Relaxed structures: Fm-3m Al(110) on Fd-3m YPt2(110)

11 cells of Al(110) on 3 of YPt2(110), with [3-3-2] along [1-1-2]; the film is strained by +0.2% and +0.2% in the plane and +0.1% along its normal. The learned potential PET-MAD placed the film on the substrate, for up to three pairs of terminations. DFT then relaxed up to 6 Å on each side of the interface, with the rest of the substrate held and the rest of the film rigid, and the same atoms of each slab alone.

The interface (Al99Pt60Y30), relaxed in r2SCAN+rVV10:
189
Lattice="5.3971 7.6326 0 -10.7942 7.6326 0 0 0 38.4" pbc="T T F"
Y -2.697 3.676 6.924
Y -5.393 5.869 6.922
Y 0.004 5.869 6.922
Y -8.094 11.309 6.924
Y -2.697 11.309 6.924
Y -5.393 13.501 6.922
Pt -9.443 8.593 7.253
Pt -6.742 8.582 7.253
Pt -4.046 8.593 7.253
Pt -1.345 8.582 7.253
Pt 1.351 8.593 7.253
Pt 4.052 8.582 7.253
Pt -0.004 3.143 7.861
Pt -8.098 6.404 7.865
Pt -2.701 6.404 7.865
Pt 2.696 6.404 7.865
Pt -5.401 10.775 7.861
Pt -0.004 10.775 7.861
Pt -6.74 4.778 9.541
Pt -4.042 4.763 9.543
Pt -1.343 4.778 9.541
Pt 1.355 4.763 9.543
Pt -6.74 12.411 9.541
Pt -4.042 12.396 9.543
Y -10.786 7.641 9.635
Y -5.389 7.641 9.635
Y 0.008 7.641 9.635
Y -8.089 9.529 9.636
Y -2.692 9.529 9.636
Y 2.706 9.529 9.636
Pt -0.002 2.851 10.815
Pt -8.096 6.691 10.815
Pt -2.699 6.691 10.815
Pt 2.699 6.691 10.815
Pt -5.399 10.484 10.815
Pt -0.002 10.484 10.815
Pt -1.349 0.954 12.183
Y -2.699 3.816 12.183
Y 2.698 3.816 12.183
Y -5.397 5.724 12.183
Y 0 5.724 12.183
Pt -9.445 8.587 12.183
Pt -6.746 8.587 12.183
Pt -4.048 8.587 12.183
Pt -1.349 8.587 12.183
Pt 1.349 8.587 12.183
Y -2.699 11.449 12.183
Y -5.397 13.357 12.183
Pt 0 2.862 13.532
Pt -8.096 6.679 13.532
Pt -2.699 6.679 13.532
Pt 2.698 6.679 13.532
Pt -5.397 10.495 13.532
Pt 0 10.495 13.532
Y 0.01 0.044 14.817
Pt 1.397 4.723 14.828
Pt -6.73 4.763 14.844
Pt -1.33 4.782 14.811
Y -5.394 7.661 14.832
Y -0.039 7.705 14.824
Y 2.674 9.512 14.843
Pt -6.725 12.448 14.841
Pt -4.024 12.378 14.825
Pt -4.022 4.757 14.884
Y -8.091 9.563 14.856
Y -2.714 9.588 14.897
Pt -0.045 2.866 16.233
Pt 2.668 6.673 16.232
Pt -8.114 6.515 16.294
Pt -2.631 6.655 16.255
Pt -0.035 10.471 16.265
Pt -5.412 10.59 16.266
Y 0.125 5.645 17.26
Y -5.429 5.642 17.381
Pt -6.778 8.581 17.428
Y -5.504 13.383 17.401
Y -2.667 3.642 17.531
Pt -9.537 8.492 17.485
Pt -4.122 8.562 17.484
Pt 1.245 8.537 17.649
Pt 3.958 8.593 17.578
Y -2.84 11.334 17.706
Pt -1.427 8.713 17.817
Y -8.106 11.154 17.766
Al -8.072 6.92 18.746
Al -2.779 6.853 18.745
Pt 0.098 2.833 19.031
Pt 2.71 6.562 19.123
Pt -5.491 10.526 19.081
Pt 0.005 10.86 19.157
Al -0.108 7.45 19.622
Al -5.404 7.868 19.555
Al -0.144 0.261 19.71
Pt -1.345 5.121 19.706
Al 2.106 9.113 19.921
Al 1.138 4.924 20.216
Al -1.989 9.456 20.196
Al -6.492 12.56 20.157
Al -3.72 4.702 20.266
Al -6.869 5.013 20.262
Pt -4.051 13.207 20.298
Al 1.367 2.284 21.045
Al -6.813 9.636 21.012
Al -1.384 2.945 21.203
Al -4.146 10.873 21.209
Al 3.208 7.101 21.594
Al -8.658 7.428 21.703
Al -0.005 10.899 21.76
Al -4.995 6.389 21.857
Al -1.027 5.661 22.019
Al -0.413 8.265 22.065
Al 2.82 4.312 22.202
Al -5.375 13.283 22.632
Al -0.063 0.873 22.918
Al 1.973 9.246 22.868
Al -2.354 9.941 23.028
Al -1.809 12.721 23.008
Al -3.28 4.4 23.081
Al 0.471 3.632 23.226
Al -2.782 7.239 23.212
Al 1.226 6.376 23.253
Al -6.607 7.958 23.27
Al -5.998 10.616 23.325
Al -8.946 6.848 24.463
Al -8.469 9.59 24.522
Al -1.593 2.593 24.612
Al -4.993 6.08 24.601
Al 3.42 7.435 24.561
Al -4.404 8.883 24.644
Al -0.061 10.947 24.561
Al -3.906 11.714 24.567
Al 2.915 4.686 24.736
Al -1.063 5.398 24.686
Al -0.505 8.192 24.696
Al 0.191 0.881 26.034
Al 0.681 3.656 26.034
Al -3.244 4.35 26.034
Al 1.172 6.432 26.034
Al -2.753 7.126 26.034
Al -6.679 7.82 26.034
Al 1.662 9.207 26.034
Al -2.263 9.901 26.034
Al -6.188 10.595 26.034
Al -1.772 12.677 26.034
Al -5.697 13.371 26.034
Al -1.528 2.613 27.471
Al 2.888 4.695 27.471
Al -1.037 5.388 27.471
Al -4.962 6.082 27.471
Al -8.887 6.776 27.471
Al 3.379 7.47 27.471
Al -0.547 8.164 27.471
Al -4.472 8.858 27.471
Al -8.397 9.552 27.471
Al -0.056 10.94 27.471
Al -3.981 11.633 27.471
Al 0.191 0.876 28.841
Al 0.681 3.652 28.841
Al -3.244 4.346 28.841
Al 1.172 6.427 28.841
Al -2.753 7.121 28.841
Al -6.678 7.815 28.841
Al 1.663 9.203 28.841
Al -2.263 9.897 28.841
Al -6.188 10.591 28.841
Al -1.772 12.672 28.841
Al -5.697 13.366 28.841
Al -1.528 2.604 30.308
Al 2.888 4.686 30.308
Al -1.037 5.379 30.308
Al -4.962 6.073 30.308
Al -8.887 6.767 30.308
Al 3.379 7.461 30.308
Al -0.547 8.155 30.308
Al -4.472 8.849 30.308
Al -8.397 9.543 30.308
Al -0.056 10.93 30.308
Al -3.981 11.624 30.308
Al 0.189 0.867 31.62
Al 0.68 3.643 31.62
Al -3.245 4.337 31.62
Al 1.17 6.418 31.62
Al -2.755 7.112 31.62
Al -6.68 7.806 31.62
Al 1.661 9.194 31.62
Al -2.264 9.887 31.62
Al -6.189 10.581 31.62
Al -1.773 12.663 31.62
Al -5.699 13.357 31.62

The strained slab of Fm-3m Al(110) alone (Al99), relaxed in r2SCAN+rVV10:
99
Lattice="5.3971 7.6326 0 -10.7942 7.6326 0 0 0 25.6" pbc="T T F"
Al 0.081 0.889 7.143
Al 0.572 3.664 7.143
Al -3.353 4.358 7.143
Al 1.063 6.44 7.143
Al -2.862 7.133 7.143
Al -6.788 7.827 7.143
Al 1.553 9.215 7.143
Al -2.372 9.909 7.143
Al -6.297 10.603 7.143
Al -1.881 12.684 7.143
Al -5.806 13.378 7.143
Al -1.636 2.624 8.498
Al 2.78 4.705 8.498
Al -1.145 5.399 8.498
Al -5.07 6.093 8.498
Al -8.996 6.787 8.498
Al 3.271 7.481 8.498
Al -0.655 8.175 8.498
Al -4.58 8.868 8.498
Al -8.505 9.562 8.498
Al -0.164 10.95 8.498
Al -4.089 11.644 8.498
Al 0.081 0.89 9.94
Al 0.572 3.665 9.94
Al -3.353 4.359 9.94
Al 1.063 6.441 9.94
Al -2.863 7.135 9.94
Al -6.788 7.829 9.94
Al 1.553 9.216 9.94
Al -2.372 9.91 9.94
Al -6.297 10.604 9.94
Al -1.881 12.686 9.94
Al -5.806 13.38 9.94
Al -1.636 2.625 11.36
Al 2.78 4.707 11.36
Al -1.145 5.401 11.36
Al -5.07 6.094 11.36
Al -8.995 6.788 11.36
Al 3.271 7.482 11.36
Al -0.655 8.176 11.36
Al -4.58 8.87 11.36
Al -8.505 9.564 11.36
Al -0.164 10.952 11.36
Al -4.089 11.645 11.36
Al 0.082 0.891 12.794
Al 0.572 3.667 12.794
Al -3.353 4.361 12.794
Al 1.063 6.442 12.794
Al -2.862 7.136 12.794
Al -6.787 7.83 12.794
Al 1.553 9.218 12.794
Al -2.372 9.912 12.794
Al -6.297 10.606 12.794
Al -1.881 12.687 12.794
Al -5.806 13.381 12.794
Al -1.637 2.624 14.231
Al 2.779 4.705 14.231
Al -1.146 5.399 14.231
Al -5.071 6.093 14.231
Al -8.996 6.787 14.231
Al 3.27 7.481 14.231
Al -0.656 8.175 14.231
Al -4.581 8.868 14.231
Al -8.506 9.562 14.231
Al -0.165 10.95 14.231
Al -4.09 11.644 14.231
Al 0.082 0.887 15.601
Al 0.572 3.663 15.601
Al -3.353 4.356 15.601
Al 1.063 6.438 15.601
Al -2.862 7.132 15.601
Al -6.787 7.826 15.601
Al 1.554 9.214 15.601
Al -2.371 9.908 15.601
Al -6.297 10.601 15.601
Al -1.881 12.683 15.601
Al -5.806 13.377 15.601
Al -1.637 2.615 17.068
Al 2.779 4.696 17.068
Al -1.146 5.39 17.068
Al -5.071 6.084 17.068
Al -8.996 6.778 17.068
Al 3.27 7.472 17.068
Al -0.656 8.165 17.068
Al -4.581 8.859 17.068
Al -8.506 9.553 17.068
Al -0.165 10.941 17.068
Al -4.09 11.635 17.068
Al 0.08 0.878 18.38
Al 0.571 3.653 18.38
Al -3.354 4.347 18.38
Al 1.061 6.429 18.38
Al -2.864 7.123 18.38
Al -6.789 7.817 18.38
Al 1.552 9.204 18.38
Al -2.373 9.898 18.38
Al -6.298 10.592 18.38
Al -1.882 12.674 18.38
Al -5.808 13.368 18.38

The interface (Al99Pt60Y30), relaxed in r2SCAN+rVV10:
189
Lattice="5.3971 7.6326 0 -10.7942 7.6326 0 0 0 38.4" pbc="T T F"
Pt -8.095 7.082 6.525
Pt -2.697 7.082 6.525
Pt 2.7 7.082 6.525
Y -5.394 7.428 7.515
Y 0.003 7.428 7.515
Y -5.394 15.06 7.515
Y -2.697 1.998 7.562
Y -8.094 9.631 7.562
Y -2.697 9.631 7.562
Pt -4.059 4.702 7.935
Pt -1.336 4.707 7.936
Pt 1.338 4.702 7.935
Pt -6.733 12.34 7.936
Pt -4.059 12.335 7.935
Pt -1.336 12.34 7.936
Pt -0.002 2.526 8.635
Pt -5.399 10.158 8.635
Pt -0.002 10.158 8.635
Pt -8.098 6.668 9.087
Pt -2.7 6.668 9.087
Pt 2.697 6.668 9.087
Pt -1.346 0.961 10.372
Y -2.695 3.785 10.374
Y -5.394 5.72 10.396
Y 0.003 5.72 10.396
Pt -9.446 8.598 10.369
Pt -6.743 8.593 10.372
Pt -4.049 8.598 10.369
Pt -1.346 8.593 10.372
Pt 1.348 8.598 10.369
Y -8.092 11.418 10.374
Y -2.695 11.418 10.374
Y -5.394 13.352 10.396
Pt 0.001 2.923 11.586
Pt -5.396 10.556 11.586
Pt 0.001 10.556 11.586
Pt -8.097 6.707 11.726
Pt -2.7 6.707 11.726
Pt 2.697 6.707 11.726
Y 0 0 13.01
Y -2.699 1.908 13.01
Pt -6.746 4.77 13.01
Pt -4.048 4.77 13.01
Pt -1.349 4.77 13.01
Pt 1.349 4.77 13.01
Y -5.397 7.633 13.01
Y 0 7.633 13.01
Y -8.096 9.541 13.01
Y -2.698 9.541 13.01
Pt -6.746 12.403 13.01
Pt -4.048 12.403 13.01
Pt 0.027 2.845 14.321
Pt -5.403 10.468 14.307
Pt -8.121 6.635 14.414
Pt -2.705 6.636 14.396
Pt 2.687 6.665 14.399
Pt -0.002 10.545 14.369
Y -2.698 3.812 15.649
Y 2.689 3.893 15.588
Pt -4.012 8.59 15.65
Pt -1.31 8.565 15.618
Y -5.369 13.29 15.632
Pt -1.325 0.95 15.657
Y -0.032 5.674 15.683
Y -5.374 5.755 15.676
Pt -6.703 8.538 15.653
Pt -9.425 8.589 15.686
Pt 1.391 8.646 15.655
Y -2.656 11.512 15.696
Pt -5.343 10.424 17.03
Pt -0.031 2.818 17.076
Pt -2.659 6.732 17.098
Pt 2.69 6.754 17.078
Pt -0.04 10.397 17.143
Pt -8.068 6.737 17.155
Y -8.076 9.628 18.115
Y 0.126 7.662 18.239
Y -2.681 9.494 18.175
Pt -4.061 4.782 18.29
Pt -6.793 12.365 18.288
Y -5.512 15.066 18.292
Y -2.666 2.047 18.42
Pt -1.395 4.774 18.417
Pt 1.333 4.827 18.391
Y -5.355 7.412 18.513
Pt -4.075 12.392 18.526
Pt -1.395 12.379 18.568
Al -5.348 10.467 19.516
Al -0.021 3.019 19.592
Al -8.216 6.61 19.721
Al 0.051 10.671 19.69
Pt 2.573 6.855 19.932
Pt -2.155 7.031 19.885
Pt -9.525 8.763 20.422
Al 0.044 5.563 20.497
Al -2.815 11.379 20.563
Al -3.868 5.274 20.7
Al -7.088 12.213 20.708
Al -3.812 8.579 20.868
Al -7.055 8.871 20.86
Al 4.208 8.36 21.142
Al 1.429 8.734 21.155
Al -1.273 9.037 21.514
Al -2.21 3.293 21.803
Al 1.691 3.072 22.023
Al -5.682 6.997 22.1
Al -0.675 11.916 22.12
Al -4.673 12.724 22.081
Al 2.142 6.093 22.265
Al -1.878 6.411 22.252
Al -5.277 10.139 22.338
Al -9.545 7.619 22.482
Al -0.082 4.721 23.305
Al -2.895 10.927 23.362
Al -0.556 1.938 23.544
Al -3.95 5.319 23.531
Al -7.788 6.008 23.541
Al 0.313 7.601 23.473
Al -3.529 8.241 23.544
Al 0.989 10.218 23.462
Al -7 11.779 23.52
Al 4.381 6.834 23.616
Al -7.357 8.899 23.588
Al 1.646 3.019 24.91
Al -2.247 3.66 24.908
Al -1.288 9.256 24.921
Al 2.082 5.802 24.977
Al -1.756 6.43 24.971
Al -5.665 7.137 24.967
Al 2.62 8.521 24.953
Al -5.194 9.956 25.024
Al -0.756 11.964 24.976
Al -4.678 12.688 24.95
Al -9.604 7.862 25.074
Al -0.54 1.962 26.387
Al -0.05 4.738 26.387
Al -3.975 5.432 26.387
Al -7.9 6.126 26.387
Al 4.366 6.82 26.387
Al 0.441 7.513 26.387
Al -3.484 8.207 26.387
Al -7.409 8.901 26.387
Al 0.931 10.289 26.387
Al -2.994 10.983 26.387
Al -6.919 11.677 26.387
Al 1.666 3.001 27.823
Al -2.259 3.695 27.823
Al -6.184 4.388 27.823
Al 2.157 5.776 27.823
Al -1.768 6.47 27.823
Al -5.693 7.164 27.823
Al -9.619 7.858 27.823
Al 2.648 8.552 27.823
Al -1.278 9.246 27.823
Al -5.203 9.939 27.823
Al -4.712 12.715 27.823
Al -0.54 1.958 29.193
Al -0.05 4.734 29.193
Al -3.975 5.428 29.193
Al -7.9 6.121 29.193
Al 4.366 6.815 29.193
Al 0.441 7.509 29.193
Al -3.484 8.203 29.193
Al -7.409 8.897 29.193
Al 0.932 10.285 29.193
Al -2.994 10.979 29.193
Al -6.919 11.672 29.193
Al 1.666 2.992 30.66
Al -2.259 3.686 30.66
Al -6.184 4.379 30.66
Al 2.157 5.767 30.66
Al -1.768 6.461 30.66
Al -5.693 7.155 30.66
Al -9.618 7.849 30.66
Al 2.648 8.543 30.66
Al -1.278 9.236 30.66
Al -5.203 9.93 30.66
Al -4.712 12.706 30.66
Al -0.542 1.949 31.972
Al -0.051 4.724 31.972
Al -3.976 5.418 31.972
Al -7.902 6.112 31.972
Al 4.365 6.806 31.972
Al 0.439 7.5 31.972
Al -3.486 8.194 31.972
Al -7.411 8.888 31.972
Al 0.93 10.275 31.972
Al -2.995 10.969 31.972
Al -6.92 11.663 31.972

The interface (Al99Pt60Y30), relaxed in r2SCAN+rVV10:
189
Lattice="5.3971 7.6326 0 -10.7942 7.6326 0 0 0 38.4" pbc="T T F"
Pt -0.007 2.519 6.642
Pt -8.101 7.035 6.648
Pt -2.704 7.035 6.648
Pt 2.693 7.035 6.648
Pt -5.404 10.152 6.642
Pt -0.007 10.152 6.642
Y -2.704 2.052 7.565
Y -5.401 7.498 7.57
Y -0.004 7.498 7.57
Y -8.101 9.685 7.565
Y -2.704 9.685 7.565
Y -5.401 15.131 7.57
Pt -4.052 4.776 7.911
Pt -1.355 4.769 7.911
Pt 1.345 4.776 7.911
Pt -6.752 12.401 7.911
Pt -4.052 12.409 7.911
Pt -1.355 12.401 7.911
Pt 0.001 2.881 9.222
Pt -8.095 6.658 9.227
Pt -2.698 6.658 9.227
Pt 2.699 6.658 9.227
Pt -5.396 10.514 9.222
Pt 0.001 10.513 9.222
Pt -1.345 0.951 10.524
Y -2.697 3.793 10.506
Y -5.397 5.747 10.508
Y 0 5.747 10.508
Pt -9.441 8.589 10.522
Pt -6.742 8.584 10.524
Pt -4.044 8.589 10.522
Pt -1.345 8.584 10.524
Pt 1.353 8.589 10.522
Y -8.094 11.426 10.506
Y -2.697 11.426 10.506
Y -5.397 13.379 10.508
Pt 0 2.862 11.857
Pt -8.096 6.679 11.857
Pt -2.699 6.679 11.857
Pt 2.698 6.679 11.857
Pt -5.397 10.495 11.857
Pt 0 10.495 11.857
Y 0 0 13.206
Y -2.699 1.908 13.206
Pt -6.746 4.77 13.206
Pt -4.048 4.77 13.206
Pt -1.349 4.77 13.206
Pt 1.349 4.77 13.206
Y -5.397 7.633 13.206
Y 0 7.633 13.206
Y -8.096 9.541 13.206
Y -2.698 9.541 13.206
Pt -6.746 12.403 13.206
Pt -4.048 12.403 13.206
Pt 0.027 2.855 14.52
Pt -2.71 6.692 14.526
Pt -5.409 10.499 14.521
Pt -8.1 6.644 14.567
Pt 2.712 6.669 14.579
Pt 0 10.507 14.567
Pt -1.352 0.996 15.849
Y 2.714 3.954 15.79
Y -5.401 5.639 15.846
Pt -6.741 8.562 15.834
Y -2.683 3.877 15.853
Y -0.007 5.701 15.89
Pt -9.463 8.553 15.861
Pt -4.049 8.616 15.858
Pt -1.348 8.577 15.859
Pt 1.348 8.579 15.86
Y -2.718 11.508 15.864
Y -5.39 13.377 15.951
Pt 0.025 2.866 17.217
Pt -2.739 6.695 17.227
Pt -5.442 10.528 17.218
Pt -8.093 6.678 17.329
Pt 2.77 6.802 17.346
Pt -0.007 10.423 17.308
Y -8.108 9.615 18.218
Y -2.663 1.959 18.43
Y -5.427 7.557 18.381
Y -2.712 9.56 18.417
Y 0.008 7.633 18.485
Pt -3.994 4.695 18.75
Pt -1.301 4.832 18.746
Pt 1.378 4.865 18.693
Y -5.34 15.186 18.693
Pt -4.013 12.349 18.89
Pt -1.312 12.343 18.867
Pt -6.712 12.51 18.888
Al 0.089 2.947 19.681
Al -2.712 6.679 19.703
Al -5.473 10.445 19.671
Al -8.049 6.551 19.91
Al 2.665 6.714 19.945
Al 0.059 10.472 19.887
Al 2.606 3.966 20.737
Al -5.197 5.547 20.779
Al -2.527 4.003 20.905
Al -0.032 5.609 20.929
Al -2.606 11.402 20.912
Al -8.84 8.891 20.966
Al -1.449 1.297 21.066
Al -4.214 8.622 21.05
Al -5.315 12.702 21.116
Al -1.524 8.681 21.168
Al 1.26 8.547 21.474
Al -6.621 7.48 21.98
Al -6.363 10.158 22.171
Al 0.44 3.092 22.281
Al -2.968 6.498 22.292
Al -5.196 15.034 22.361
Al -3.113 13.438 22.88
Al 2.99 6.901 23.045
Al -0.269 10.39 23.06
Al -3.951 10.934 23.235
Al -0.597 7.482 23.332
Al 2.701 4.205 23.41
Al -1.244 4.801 23.383
Al -5.244 5.447 23.41
Al -1.777 2.056 23.5
Al -4.605 8.305 23.603
Al -8.575 8.902 23.556
Al -5.678 12.866 24.412
Al 1.452 8.639 24.739
Al -3.496 3.761 24.77
Al 1.027 5.857 24.834
Al -6.858 7.186 24.835
Al -2.316 9.305 24.775
Al -0.022 0.289 24.944
Al 0.517 3.094 24.917
Al -2.914 6.513 24.928
Al -6.344 10.116 24.877
Al -1.942 12.033 24.876
Al -1.694 2.034 26.278
Al 2.722 4.115 26.278
Al -1.203 4.809 26.278
Al -5.128 5.503 26.278
Al 3.212 6.891 26.278
Al -0.713 7.585 26.278
Al -4.638 8.279 26.278
Al -8.563 8.973 26.278
Al -0.222 10.36 26.278
Al -4.147 11.054 26.278
Al -3.657 13.83 26.278
Al 0.022 0.296 27.715
Al 0.513 3.072 27.715
Al -3.412 3.766 27.715
Al 1.004 5.848 27.715
Al -2.922 6.541 27.715
Al -6.847 7.235 27.715
Al 1.494 8.623 27.715
Al -2.431 9.317 27.715
Al -6.356 10.011 27.715
Al -1.94 12.092 27.715
Al -5.866 12.786 27.715
Al -1.694 2.029 29.085
Al 2.722 4.111 29.085
Al -1.203 4.805 29.085
Al -5.128 5.499 29.085
Al 3.213 6.886 29.085
Al -0.713 7.58 29.085
Al -4.638 8.274 29.085
Al -8.563 8.968 29.085
Al -0.222 10.356 29.085
Al -4.147 11.05 29.085
Al -3.656 13.825 29.085
Al 0.022 0.287 30.552
Al 0.513 3.063 30.552
Al -3.412 3.757 30.552
Al 1.004 5.838 30.552
Al -2.922 6.532 30.552
Al -6.847 7.226 30.552
Al 1.494 8.614 30.552
Al -2.431 9.308 30.552
Al -6.356 10.002 30.552
Al -1.94 12.083 30.552
Al -5.865 12.777 30.552
Al -1.695 2.02 31.864
Al 2.72 4.102 31.864
Al -1.205 4.795 31.864
Al -5.13 5.489 31.864
Al 3.211 6.877 31.864
Al -0.714 7.571 31.864
Al -4.639 8.265 31.864
Al -8.564 8.959 31.864
Al -0.223 10.347 31.864
Al -4.149 11.04 31.864
Al -3.658 13.816 31.864
